Relaxed surfaces of TaWZr2C4 (R-3m)

Miller indices refer to the conventional cell with roughly a = 3.2 Å, c = 31.6 Å. A slab's termination, or an adsorbate's site, needn't be the most stable one. Unless it was free, the lattice is the bulk crystal's, which may come from another functional.

A (01-18) slab (20 C, 5 Ta, 5 W and 10 Zr atoms), relaxed in r2SCAN:
40
Lattice="3.2085 0 0 0 12.8757 0 0 0 24.2291" pbc="T T F"
C 0 3.22 7.542
C 0 6.629 7.544
C 0 9.595 7.52
C 0 0.146 7.576
Zr 1.604 4.97 7.624
Zr 1.604 11.295 7.586
Ta 1.604 1.696 7.726
W 1.604 8.085 7.81
C 1.604 1.658 9.788
C 1.604 8.057 9.786
C 1.604 11.393 9.824
Ta 0 0.041 9.874
Zr 0 3.383 9.895
C 1.604 5.01 9.877
W 0 6.481 9.859
Zr 0 9.763 9.89
C 0 6.43 12.049
C 0 0.066 12.054
W 1.604 4.922 12.115
Zr 1.604 8.098 12.076
Ta 1.604 11.36 12.115
Zr 1.604 1.746 12.153
C 0 3.414 12.18
C 0 9.778 12.175
Zr 0 0.081 14.34
Zr 0 6.461 14.334
C 1.604 1.787 14.444
W 0 3.363 14.37
C 1.604 4.834 14.352
C 1.604 8.186 14.441
Ta 0 9.803 14.355
C 1.604 11.327 14.405
W 1.604 1.759 16.419
Ta 1.604 8.148 16.503
Zr 1.604 4.874 16.605
Zr 1.604 11.425 16.643
C 0 0.249 16.709
C 0 3.215 16.685
C 0 6.624 16.687
C 0 9.698 16.653
